Relaxed surfaces of CdMg2Te3 (Cmc21)

Miller indices refer to the conventional cell with roughly a = 4.6 Å, b = 23.8 Å, c = 7.5 Å. A slab's termination, or an adsorbate's site, needn't be the most stable one. Unless it was free, the lattice is the bulk crystal's, which may come from another functional.

A (150) slab (8 Cd, 16 Mg and 24 Te atoms), relaxed in r2SCAN+rVV10:
48
Lattice="7.4746 0 0 0 16.4788 0 0 0 27.1673" pbc="T T F"
Te 4.627 9.935 6.984
Te 0.866 7.103 7.797
Mg 7.148 9.541 7.891
Te 4.627 14.325 8.056
Cd 3.433 7.902 8.385
Mg 3.888 11.806 8.896
Mg 7.133 14.068 8.933
Te 4.596 2.251 9.035
Te 1.022 11.679 9.062
Cd 7.111 2.055 10.024
Mg 3.908 16.196 9.95
Te 1.059 16.131 10.107
Mg 0.075 6.62 10.387
Te 4.739 6.636 10.527
Cd 3.824 3.968 11.075
Te 0.98 4.123 11.299
Te 4.77 11.062 11.493
Mg 0.099 11.048 11.649
Te 1.031 8.498 12.267
Mg 3.837 8.554 12.343
Te 4.738 15.523 12.566
Cd 0.102 15.523 12.734
Mg 3.848 12.974 13.291
Te 1.049 12.961 13.44
Te 4.787 3.518 13.728
Mg 0.11 3.505 13.877
Cd 3.839 0.956 14.433
Te 1.001 0.956 14.601
Mg 0.1 7.925 14.825
Te 4.768 7.981 14.901
Mg 3.836 5.431 15.518
Te 1.032 5.417 15.674
Te 4.717 12.356 15.868
Cd 0.087 12.51 16.092
Te 1.001 9.842 16.64
Mg 3.813 9.859 16.781
Te 4.797 0.348 17.06
Cd 3.374 14.424 17.144
Mg 0.171 0.282 17.217
Te 4.759 4.799 18.105
Te 0.858 14.228 18.133
Mg 3.396 2.41 18.235
Mg 0.151 4.673 18.271
Cd 7.17 8.577 18.782
Te 0.89 2.154 19.111
Mg 3.411 6.938 19.276
Te 4.603 9.376 19.37
Te 0.89 6.544 20.184

A (190) slab (10 Cd, 20 Mg and 30 Te atoms), relaxed in r2SCAN+rVV10:
60
Lattice="7.4746 0 0 0 23.7702 0 0 0 23.5714" pbc="T T F"
Te 4.665 3.516 7.043
Te 0.945 16.384 6.979
Te 4.638 19.327 6.989
Te 0.884 0.541 7.05
Te 0.931 8.469 7.066
Te 4.67 11.383 7.062
Cd 3.452 1.167 7.789
Mg 7.209 2.894 7.762
Mg 3.485 9.048 7.767
Mg 7.22 10.803 7.771
Mg 3.476 16.996 7.76
Cd 7.204 18.721 7.763
Mg 3.851 4.634 9.436
Mg 0.111 7.279 9.416
Mg 3.853 12.563 9.416
Cd 0.118 15.274 9.413
Cd 3.849 20.459 9.421
Mg 0.112 23.165 9.439
Te 1.024 4.621 9.494
Te 4.762 7.293 9.483
Te 1.035 12.57 9.46
Te 4.729 15.228 9.466
Te 0.988 20.499 9.524
Te 4.768 23.159 9.519
Te 1.017 0.667 11.792
Mg 3.832 0.685 11.791
Mg 0.095 3.323 11.781
Te 4.754 3.342 11.779
Te 1.031 8.563 11.752
Mg 3.839 8.588 11.769
Cd 0.09 11.248 11.769
Te 4.716 11.25 11.753
Te 0.978 16.529 11.818
Cd 3.827 16.531 11.802
Mg 0.102 19.191 11.802
Te 4.768 19.216 11.82
Te 4.726 7.28 14.047
Te 1.031 4.62 14.052
Mg 3.85 4.614 14.133
Cd 0.112 7.32 14.15
Te 0.992 12.551 14.105
Te 4.773 15.209 14.112
Te 1.025 20.486 14.088
Mg 0.114 23.145 14.135
Te 4.761 23.158 14.077
Cd 3.855 12.505 14.158
Mg 0.116 15.216 14.155
Mg 3.849 20.5 14.156
Mg 3.472 1.115 15.809
Cd 7.189 2.842 15.782
Cd 3.467 9.058 15.808
Mg 7.214 10.783 15.811
Mg 3.483 16.976 15.8
Mg 7.223 18.731 15.804
Te 0.928 0.493 16.528
Te 4.621 3.468 16.521
Te 0.933 16.396 16.51
Te 4.668 19.31 16.505
Te 0.901 8.452 16.582
Te 4.682 11.395 16.593

A (100) slab (10 Cd, 20 Mg and 30 Te atoms), relaxed in r2SCAN+rVV10:
60
Lattice="7.4746 0 0 0 23.7096 0 0 0 23.5369" pbc="T T F"
Te 0.897 1.501 7.016
Te 4.669 6.451 7.04
Te 0.929 9.357 6.959
Te 4.666 14.353 6.959
Te 0.931 17.258 7.04
Te 4.634 22.209 7.016
Mg 7.221 7.04 7.736
Mg 3.474 8.787 7.716
Mg 7.211 14.923 7.716
Mg 3.484 16.67 7.736
Cd 3.457 0.86 7.772
Cd 7.194 22.85 7.772
Mg 0.122 2.64 9.41
Mg 3.851 5.304 9.413
Cd 0.108 10.486 9.386
Cd 3.846 13.223 9.386
Mg 0.114 18.406 9.413
Mg 3.859 21.069 9.41
Te 4.781 2.657 9.466
Te 1.026 5.302 9.47
Te 4.719 10.511 9.474
Te 0.981 13.198 9.474
Te 4.764 18.407 9.47
Te 1.044 21.053 9.466
Cd 3.834 1.325 11.768
Te 0.986 1.376 11.768
Mg 0.093 6.569 11.768
Te 4.756 6.565 11.768
Te 1.026 9.209 11.768
Mg 3.836 9.221 11.768
Mg 0.099 14.488 11.768
Te 4.763 14.501 11.768
Te 1.019 17.144 11.768
Mg 3.83 17.141 11.768
Te 4.724 22.334 11.768
Cd 0.096 22.385 11.768
Mg 0.122 2.64 14.127
Te 4.781 2.657 14.071
Te 1.026 5.302 14.067
Mg 3.851 5.304 14.124
Te 4.719 10.511 14.063
Te 0.981 13.198 14.063
Mg 0.114 18.406 14.124
Te 4.764 18.407 14.067
Te 1.044 21.053 14.071
Mg 3.859 21.069 14.127
Cd 0.108 10.486 14.151
Cd 3.846 13.223 14.151
Cd 3.457 0.86 15.765
Mg 7.221 7.04 15.8
Mg 3.474 8.787 15.821
Mg 7.211 14.923 15.821
Mg 3.484 16.67 15.8
Cd 7.194 22.85 15.765
Te 0.897 1.501 16.521
Te 4.669 6.451 16.497
Te 0.931 17.258 16.497
Te 4.634 22.209 16.521
Te 0.929 9.357 16.578
Te 4.666 14.353 16.578

A (010) slab (4 Cd, 8 Mg and 12 Te atoms), relaxed in r2SCAN+rVV10 with the first 16 atoms held:
24
Lattice="4.5785 0 0 0 7.4746 0 0 0 35.4457" pbc="T T F"
Te 2.289 0.942 11.146
Mg 2.289 3.738 11.152
Mg 0 0 12.439
Te 0 4.679 12.444
Te 0 0.956 15.055
Mg 0 3.745 15.073
Te 2.289 4.638 16.375
Cd 2.289 7.464 16.401
Cd 2.289 3.726 19.045
Te 2.289 0.901 19.071
Mg 0 0.008 20.373
Te 0 4.693 20.391
Te 0 0.942 23.001
Mg 0 3.738 23.006
Mg 2.289 0 24.294
Te 2.289 4.679 24.299
Te 0 0.661 7.012
Cd 0 3.208 7.877
Mg 2.289 0.06 8.457
Te 2.289 4.67 8.523
Te 2.289 0.932 26.923
Mg 2.289 3.797 26.988
Cd 0 6.945 27.568
Te 0 4.398 28.434
